Relaxed structures from a DFT study of an O vacancy in a stack of monoclinic HfO2(001) between TaN(001) electrodes

They can include metastable forms and reference structures, such as a clean host or a free molecule. Learned potentials proposed many of the starting structures, and made any amorphous part.

A periodic cell (Hf60N65O119Ta65), relaxed in r2SCAN:
309
Lattice="11.465 0 0 0.1213 11.555 0 -0.4724 -0.1275 27.6599" pbc="T T T"
N 3.853 3.564 0.011
Ta 7.633 6.771 0.048
Ta 5.31 8.229 0.002
N 7.372 8.995 0.021
Ta 2.701 10.202 0.034
Ta 6.744 11.213 0.001
Ta 11.326 0.105 0.078
Ta 8.79 2.337 0.058
Ta 1.747 3.237 0.092
Ta 5.961 3.807 0.107
Ta 10.251 4.702 0.142
Ta 0.934 7.462 0.136
Ta 9.677 9.302 0.11
N 9.239 11.524 0.103
N 8.104 4.437 0.171
N 0.953 5.237 0.156
Ta 3.14 5.763 0.233
N 3.08 7.954 0.24
Ta 6.187 1.678 1.979
Ta 5.808 6.421 2.032
Ta 9.965 7.344 2.035
Ta 0.285 9.764 2.049
Ta 4.605 10.734 2.038
Ta 2.142 0.697 2.138
Ta 10.691 2.684 2.061
N 6.908 11.109 2.144
Ta 9.237 0.062 2.218
N 11.384 0.517 2.165
N 8.394 2.047 2.191
N 1.461 3.038 2.198
Ta 3.602 3.729 2.201
N 5.998 3.994 2.223
N 10.354 4.994 2.228
N 7.968 6.631 2.168
N 5.134 8.541 2.172
Ta 7.373 8.839 2.22
N 2.474 9.99 2.192
N 4.096 1.464 2.299
Ta 8.222 4.209 2.342
Ta 1.148 5.301 2.307
N 3.888 5.837 2.252
N 0.604 7.571 2.308
Ta 2.764 7.691 2.281
N 9.502 9.502 2.312
N 4.653 10.514 4.23
N 1.942 0.999 4.311
N 6.347 1.819 4.281
N 10.924 2.6 4.318
N 3.933 3.547 4.331
Ta 6.207 3.945 4.35
Ta 10.129 4.541 4.306
N 8.072 5.012 4.289
Ta 7.784 7.022 4.301
N 9.991 7.34 4.31
N 7.464 9.253 4.283
N 0.447 9.759 4.268
Ta 2.554 10.37 4.342
N 8.775 0.045 4.405
Ta 11.127 0.439 4.368
Ta 8.555 2.184 4.399
Ta 1.717 3.288 4.362
N 0.655 5.177 4.352
Ta 3.368 5.8 4.382
N 5.606 6.241 4.352
N 3.011 8.052 4.404
Ta 5.355 8.412 4.358
Ta 9.743 9.606 4.427
Ta 4.223 1.21 4.499
Ta 0.766 7.344 4.48
Ta 6.689 11.23 4.457
Ta 8.175 4.319 6.286
N 10.357 4.671 6.427
Ta 1.04 5.209 6.446
N 8.013 6.677 6.438
Ta 7.275 8.792 6.36
N 0.18 0.685 6.476
Ta 2.303 0.823 6.498
Ta 10.561 2.49 6.537
N 1.473 3.051 6.489
Ta 3.597 3.879 6.477
N 5.989 4.055 6.517
N 3.799 6.015 6.538
Ta 10.133 6.914 6.513
Ta 2.695 7.816 6.514
N 0.564 8.006 6.509
N 5.004 8.476 6.503
N 9.486 9.301 6.53
Ta 0.149 10.066 6.457
N 2.469 10.132 6.472
Ta 4.731 10.637 6.493
N 7.033 10.999 6.548
Ta 8.997 0.025 6.613
Ta 6.284 1.611 6.576
N 4.182 1.887 6.582
N 8.354 2.223 6.646
Ta 5.819 6.356 6.632
Ta 11.167 0.522 8.549
N 8.149 4.457 8.502
Ta 10.184 4.976 8.534
Ta 3.03 5.848 8.54
Ta 0.605 7.231 8.515
Ta 4.327 0.919 8.57
Ta 1.919 3.208 8.581
N 3.878 3.826 8.613
Ta 6.044 4.232 8.638
Ta 7.726 6.628 8.643
Ta 5.432 8.37 8.581
N 7.404 8.859 8.573
Ta 9.606 9.486 8.611
N 0.147 9.801 8.626
Ta 2.132 10.376 8.569
N 4.745 10.378 8.604
N 2.083 1.014 8.662
Ta 8.484 1.941 8.738
N 9.903 7.169 8.659
N 2.64 8.123 8.744
Ta 6.923 11.096 8.651
N 10.513 2.737 8.773
N 0.95 5.086 8.767
N 6.307 1.776 8.854
N 5.459 6.234 8.931
N 8.993 -0.042 8.969
O 0.03 1.27 10.644
O 10.072 5.041 10.582
O 5.145 8.25 10.624
O 1.761 10.194 10.633
O 4.216 0.086 10.692
O 2.387 3.073 10.668
O 6.343 4.206 10.738
O 3.158 6.162 10.702
O 0.439 7.402 10.653
O 9.492 8.931 10.654
O 6.889 10.697 10.669
Hf 2.286 8.15 10.82
O 7.706 6.701 10.858
Hf 10.516 3.098 11.013
Hf 5.763 6.213 11.138
Hf 9.95 6.955 11.447
Hf 3.414 1.615 11.57
Hf 5.111 10.021 11.627
Hf 7.186 2.589 11.712
Hf 8.445 10.117 11.822
Hf 2.512 4.684 11.942
Hf 0.548 11.34 11.882
O 5.225 2.174 12.195
O 0.53 4.318 12.229
O 9.991 11.272 12.189
O 3.368 9.037 12.312
O 9.185 2.799 12.615
O 4.481 5.018 12.72
O 2.189 0.479 12.752
O 6.746 9.655 12.949
O 7.553 0.651 13.003
O 9.726 5.528 13.118
O 5.68 7.183 13.068
O 2.983 2.96 13.216
O 9.041 8.399 13.169
O 0.849 9.72 13.165
O 6.913 3.663 13.467
O 2.203 6.024 13.491
O 4.634 10.897 13.472
O -0.047 1.208 13.554
Hf 0.156 5.559 13.924
Hf 9.415 0.932 13.956
Hf 4.919 3.288 14.02
Hf 2.735 10.113 14.001
Hf 7.221 7.906 14.123
Hf 8.645 4.296 14.347
Hf 4.068 6.52 14.316
Hf 10.914 8.766 14.292
Hf 6.395 11.267 14.449
Hf 1.623 1.918 14.462
O 9.888 10.608 14.698
O 0.782 3.733 14.849
O 7.735 6.09 14.823
O 3.269 8.366 14.831
O 5.443 1.534 14.894
O 9.489 2.557 15.334
O 0.377 7.177 15.318
O 2.595 0.247 15.386
O 4.98 4.903 15.361
O 7.252 9.518 15.429
O 7.954 0.508 15.669
O 3.425 2.82 15.742
O 10.277 5.083 15.656
O 5.746 7.439 15.707
O 1.224 9.709 15.657
O 9.795 8.481 16.124
O 7.528 3.933 16.204
O 2.977 6.203 16.156
O 5.278 10.865 16.208
O 0.652 1.615 16.285
Hf 11.192 3.426 16.623
Hf 6.624 5.735 16.637
Hf 2.065 8.025 16.566
Hf 8.98 10.346 16.59
Hf 4.284 1.144 16.662
Hf 8.007 2.143 17.035
Hf 10.33 6.735 16.99
Hf 1.271 11.325 17.017
Hf 3.449 4.459 17.056
Hf 5.795 9.072 17.053
O 10.71 11.113 17.323
O 3.793 8.705 17.443
O 6.026 1.76 17.522
O 1.463 4.095 17.477
O 8.368 6.431 17.453
O 0.712 7.04 17.941
O 3.009 0.093 18.008
O 9.901 2.378 18.014
O 5.347 4.716 18.025
O 7.686 9.336 17.97
O 1.505 9.461 18.224
O 8.313 0.253 18.256
O 10.644 4.828 18.28
O 6.118 7.16 18.341
O 3.769 2.568 18.38
O 0.763 0.783 18.937
O 7.651 3.19 18.887
O 3.078 5.513 18.857
O 5.415 10.141 18.856
Hf 10.221 0.503 19.209
Hf 8.023 7.434 19.247
Hf 3.399 9.771 19.199
Hf 5.652 2.85 19.327
Hf 1.064 5.158 19.267
Hf 0.182 8.396 19.536
Hf 7.147 10.834 19.605
Hf 2.469 1.588 19.72
Hf 9.409 3.825 19.676
Hf 4.823 6.131 19.705
O 10.541 10.093 19.775
O 8.51 5.651 20.115
O 3.982 7.977 20.077
O 6.22 1.125 20.225
O 1.578 3.422 20.191
O 1.172 6.813 20.507
O 7.987 9.127 20.494
O 3.524 11.454 20.598
O 10.287 2.141 20.66
O 5.716 4.466 20.678
O 1.964 9.373 20.748
O 8.723 0.104 20.854
O 10.996 4.724 20.903
O 6.527 6.987 21.034
O 4.198 2.454 21.075
O 10.614 8.071 21.419
O 1.499 1.315 21.548
O 3.633 5.764 21.498
O 6.11 10.55 21.481
O 8.271 3.442 21.612
Hf 9.695 9.852 21.724
Hf 2.738 7.625 21.757
Hf 0.432 3.061 21.937
Hf 7.393 5.251 21.91
Hf 5.113 0.813 22.034
O 0.027 10.826 22.114
Hf 2.125 10.976 22.115
Hf 6.439 8.737 22.159
Hf 8.714 1.575 22.262
Hf 10.819 6.27 22.428
Hf 4.209 4.129 22.499
O 4.506 8.173 22.748
O 8.889 5.99 22.999
O 8.308 8.9 22.976
O 6.834 1.366 23.089
O 2.252 3.417 23.067
O 1.479 6.692 23.185
O 2.269 9.115 23.244
O 3.992 11.174 23.194
O 5.919 5.035 23.296
O 10.441 2.01 23.352
O -0.015 4.504 23.381
O 9.167 11.29 23.422
O 4.534 2.216 23.736
O 1.568 0.435 24.039
Hf -0.398 -0.061 24.068
O 6.15 9.453 24.084
O 10.794 7.114 24.287
O 3.58 5.08 24.368
Hf 4.094 9.381 24.402
O -0.312 9.635 24.499
Hf 1.584 5.026 24.559
Hf 7.958 10.108 24.644
Hf 2.718 1.875 24.718
Hf 1.052 8.274 24.713
Hf 6.127 1.843 25.219
Hf 5.308 5.791 25.332
Hf 9.215 6.693 25.436
Hf 10.197 2.736 25.524
O 1.229 3.131 25.525
O 8.222 2.248 25.563
O 7.218 6.416 25.562
O 4.579 7.773 25.561
O 6.768 11.402 25.615
O 5.728 3.791 25.721
O 9.856 4.741 25.679
O 8.903 8.807 25.717
O 2.418 9.529 25.668
O 10.642 0.664 25.808
O 1.444 6.567 25.898
N 0.007 9.423 27.429
N 6.089 1.654 27.462
N 5.021 5.866 27.507
N 9.49 6.855 27.537
N 4.327 10.429 27.466
N 1.549 0.763 27.623
Ta 3.8 1.188 27.598
N 10.544 2.516 27.58

A periodic cell (Hf60N65O119Ta65), relaxed in HSE06:
309
Lattice="11.465 0 0 0.1213 11.555 0 -0.4724 -0.1275 27.6599" pbc="T T T"
N 3.78 3.616 0.006
Ta 7.699 6.673 0.046
Ta 5.364 8.214 0.045
N 7.348 8.9 0.008
Ta 6.78 11.307 0.025
Ta 11.219 0.16 0.137
Ta 8.794 2.406 0.05
Ta 1.741 3.086 0.143
Ta 5.844 3.833 0.1
Ta 10.31 4.686 0.136
Ta 9.426 9.137 0.116
Ta 2.777 10.182 0.082
N 9.165 11.474 0.086
N 8.115 4.443 0.188
N 0.965 5.219 0.193
Ta 0.831 7.554 0.163
Ta 3.026 5.869 0.269
N 3.065 8.029 0.26
Ta 6.188 1.659 1.994
Ta 5.807 6.413 2.034
Ta 9.968 7.302 2.034
Ta 2.106 0.713 2.133
Ta 10.668 2.7 2.072
Ta 0.266 9.857 2.123
Ta 4.577 10.713 2.073
Ta 9.241 0.023 2.166
N 8.407 2.034 2.17
N 1.454 3.036 2.236
Ta 3.581 3.766 2.203
N 5.986 3.983 2.201
N 10.34 4.987 2.238
N 7.957 6.639 2.178
N 5.095 8.532 2.188
N 2.45 10.025 2.244
N 6.89 11.086 2.155
N 11.365 0.567 2.259
N 4.068 1.446 2.27
Ta 1.131 5.295 2.337
N 3.884 5.871 2.253
N 0.595 7.604 2.324
Ta 2.734 7.718 2.298
Ta 7.337 8.857 2.258
N 9.523 9.458 2.306
Ta 8.21 4.216 2.35
N 1.967 0.967 4.31
N 6.332 1.838 4.257
N 10.874 2.582 4.322
N 3.922 3.552 4.324
Ta 10.1 4.54 4.325
N 8.051 5.014 4.284
N 5.61 6.249 4.347
Ta 7.771 7.023 4.301
N 9.976 7.314 4.31
Ta 5.357 8.425 4.344
N 7.453 9.257 4.316
N 0.437 9.752 4.314
N 4.638 10.507 4.255
N 8.793 0.025 4.356
Ta 11.114 0.428 4.437
Ta 8.533 2.175 4.379
Ta 1.714 3.3 4.38
Ta 6.198 3.948 4.356
N 0.603 5.156 4.361
Ta 3.387 5.816 4.381
N 3.015 8.041 4.401
Ta 2.519 10.361 4.404
Ta 4.239 1.204 4.469
Ta 0.734 7.338 4.492
Ta 9.72 9.575 4.451
Ta 6.684 11.25 4.478
Ta 8.169 4.316 6.274
N 10.342 4.633 6.433
Ta 1.035 5.184 6.432
N 7.998 6.67 6.435
Ta 7.282 8.779 6.364
N 0.267 0.653 6.485
Ta 2.344 0.804 6.493
Ta 6.302 1.618 6.535
Ta 10.579 2.428 6.537
N 1.483 3.034 6.476
Ta 3.594 3.858 6.479
N 5.997 4.053 6.504
N 3.797 5.998 6.535
Ta 10.118 6.903 6.524
Ta 2.68 7.798 6.501
N 0.548 7.998 6.512
N 5.003 8.444 6.501
N 9.473 9.284 6.53
Ta 0.106 10.06 6.465
N 2.455 10.119 6.501
Ta 4.763 10.599 6.495
Ta 8.977 0.006 6.585
N 4.201 1.883 6.555
N 8.372 2.223 6.64
Ta 5.814 6.353 6.632
N 7.014 10.983 6.558
Ta 11.208 0.523 8.529
Ta 4.351 0.907 8.537
N 8.151 4.456 8.49
Ta 10.177 4.97 8.518
Ta 3.02 5.829 8.521
Ta 0.615 7.207 8.501
Ta 1.939 3.179 8.559
N 3.892 3.815 8.604
Ta 6.048 4.247 8.616
Ta 7.724 6.61 8.646
Ta 5.437 8.349 8.576
N 7.404 8.841 8.563
Ta 9.617 9.488 8.594
N 0.163 9.823 8.62
Ta 2.179 10.373 8.568
N 4.71 10.35 8.624
Ta 6.883 11.064 8.644
N 2.105 1.009 8.661
Ta 8.48 1.907 8.708
N 0.939 5.061 8.746
N 9.908 7.15 8.67
N 2.633 8.097 8.727
N 6.329 1.732 8.816
N 10.488 2.715 8.763
N 5.46 6.231 8.915
N 9.088 11.493 8.914
O 0.039 1.26 10.635
O 10.08 5.025 10.573
O 0.452 7.397 10.628
O 5.142 8.24 10.617
O 9.498 8.938 10.64
O 1.789 10.185 10.618
O 4.257 0.128 10.679
O 2.431 3.058 10.665
O 6.343 4.197 10.72
O 3.156 6.149 10.688
O 6.9 10.678 10.658
O 7.717 6.691 10.842
Hf 2.299 8.132 10.805
Hf 10.5 3.078 10.976
Hf 5.775 6.21 11.116
Hf 9.959 6.946 11.412
Hf 3.423 1.609 11.591
Hf 5.111 10.026 11.601
Hf 7.189 2.598 11.713
Hf 8.45 10.107 11.822
Hf 2.517 4.673 11.933
Hf 0.554 11.329 11.869
O 5.237 2.18 12.209
O 0.544 4.314 12.225
O 10.001 11.257 12.187
O 3.375 9.035 12.303
O 9.179 2.788 12.601
O 2.187 0.472 12.747
O 4.476 5.01 12.725
O 6.734 9.647 12.937
O 7.565 0.63 12.997
O 9.734 5.521 13.109
O 5.695 7.16 13.061
O 2.991 2.949 13.221
O 9.036 8.407 13.157
O 0.859 9.727 13.167
O 4.637 10.908 13.444
O -0.042 1.202 13.539
O 6.922 3.667 13.462
O 2.211 6.019 13.48
Hf 9.424 0.93 13.945
Hf 0.164 5.559 13.907
Hf 4.928 3.292 14.023
Hf 2.746 10.11 13.992
Hf 7.222 7.906 14.118
Hf 8.653 4.303 14.345
Hf 4.071 6.517 14.31
Hf 10.918 8.762 14.283
Hf 6.395 11.269 14.439
Hf 1.617 1.918 14.46
O 9.897 10.607 14.697
O 7.742 6.092 14.826
O 3.277 8.364 14.828
O 5.448 1.533 14.896
O 0.786 3.733 14.852
O 9.489 2.561 15.325
O 0.379 7.18 15.32
O 2.592 0.252 15.38
O 4.983 4.908 15.362
O 7.249 9.525 15.419
O 10.286 5.085 15.65
O 7.962 0.507 15.661
O 3.438 2.822 15.746
O 5.76 7.44 15.702
O 1.242 9.706 15.658
O 2.982 6.202 16.149
O 9.793 8.476 16.103
O 7.532 3.935 16.198
O 5.274 10.862 16.191
O 0.647 1.612 16.274
Hf 11.196 3.426 16.616
Hf 6.632 5.734 16.633
Hf 2.074 8.021 16.561
Hf 8.984 10.343 16.577
Hf 4.289 1.142 16.656
Hf 8.005 2.143 17.029
Hf 10.337 6.738 16.986
Hf 5.795 9.075 17.047
Hf 1.273 11.324 17.014
Hf 3.448 4.46 17.059
O 10.713 11.109 17.323
O 3.797 8.706 17.445
O 6.028 1.76 17.524
O 1.466 4.092 17.486
O 8.375 6.434 17.453
O 0.715 7.045 17.949
O 3.007 0.097 18.004
O 9.897 2.387 18.008
O 5.344 4.724 18.026
O 7.683 9.343 17.961
O 8.321 0.256 18.249
O 1.515 9.463 18.226
O 10.653 4.831 18.275
O 6.129 7.16 18.338
O 3.777 2.568 18.381
O 5.418 10.15 18.843
O 0.765 0.8 18.92
O 7.654 3.195 18.878
O 3.079 5.52 18.856
Hf 10.225 0.515 19.194
Hf 8.032 7.444 19.238
Hf 3.404 9.777 19.196
Hf 5.659 2.86 19.324
Hf 1.068 5.163 19.267
Hf 0.181 8.406 19.541
Hf 7.145 10.849 19.597
Hf 2.468 1.595 19.719
Hf 9.408 3.837 19.672
Hf 4.827 6.139 19.706
O 10.565 10.116 19.786
O 8.509 5.658 20.112
O 3.988 7.981 20.08
O 6.224 1.136 20.225
O 1.583 3.429 20.202
O 1.154 6.815 20.533
O 7.981 9.143 20.483
O 3.393 -0.092 20.594
O 10.286 2.15 20.658
O 5.723 4.478 20.68
O 8.731 0.114 20.85
O 1.98 9.372 20.755
O 10.996 4.723 20.893
O 6.543 6.998 21.033
O 4.21 2.463 21.079
O 10.595 8.081 21.399
O 1.483 1.309 21.537
O 3.64 5.771 21.497
O 6.107 10.562 21.465
O 8.279 3.452 21.608
Hf 9.692 9.87 21.713
Hf 2.755 7.633 21.764
Hf 0.429 3.06 21.93
Hf 7.409 5.263 21.909
Hf 5.123 0.823 22.031
Hf 6.448 8.755 22.147
Hf 2.129 10.977 22.122
O 0.035 10.785 22.162
Hf 8.724 1.586 22.262
Hf 10.858 6.291 22.409
Hf 4.224 4.141 22.506
O 4.522 8.184 22.747
O 8.919 5.995 22.994
O 8.305 8.938 22.969
O 6.845 1.376 23.087
O 2.266 3.4 23.091
O 1.51 6.705 23.206
O 3.991 11.191 23.189
O 5.927 5.044 23.294
O 2.29 9.122 23.258
O 10.442 2.022 23.357
O 0.026 4.527 23.354
O 9.186 11.292 23.423
O 4.547 2.231 23.733
O 1.567 0.463 24.035
Hf -0.39 -0.071 24.1
O 6.159 9.49 24.067
O 10.82 7.142 24.262
O 3.584 5.087 24.374
Hf 4.114 9.391 24.401
Hf 1.586 5.039 24.569
O -0.259 9.652 24.616
Hf 2.707 1.913 24.693
Hf 1.092 8.279 24.75
Hf 7.953 10.134 24.651
Hf 6.125 1.873 25.226
Hf 5.316 5.819 25.341
Hf 9.238 6.677 25.395
O 1.24 3.143 25.547
O 6.628 -0.117 25.613
O 8.207 2.277 25.572
Hf 10.19 2.724 25.551
O 7.247 6.372 25.564
O 4.613 7.79 25.567
O 5.713 3.818 25.743
O 9.906 4.744 25.68
O 8.846 8.767 25.688
O 2.476 9.541 25.685
O 10.586 0.653 25.817
O 1.435 6.562 25.933
N 6.084 1.716 27.47
N 5.028 5.891 27.511
N 9.526 6.844 27.507
N 4.363 10.516 27.514
N 1.56 0.78 27.615
Ta 3.824 1.244 27.625
N 10.548 2.459 27.602
N -0.136 9.554 27.572
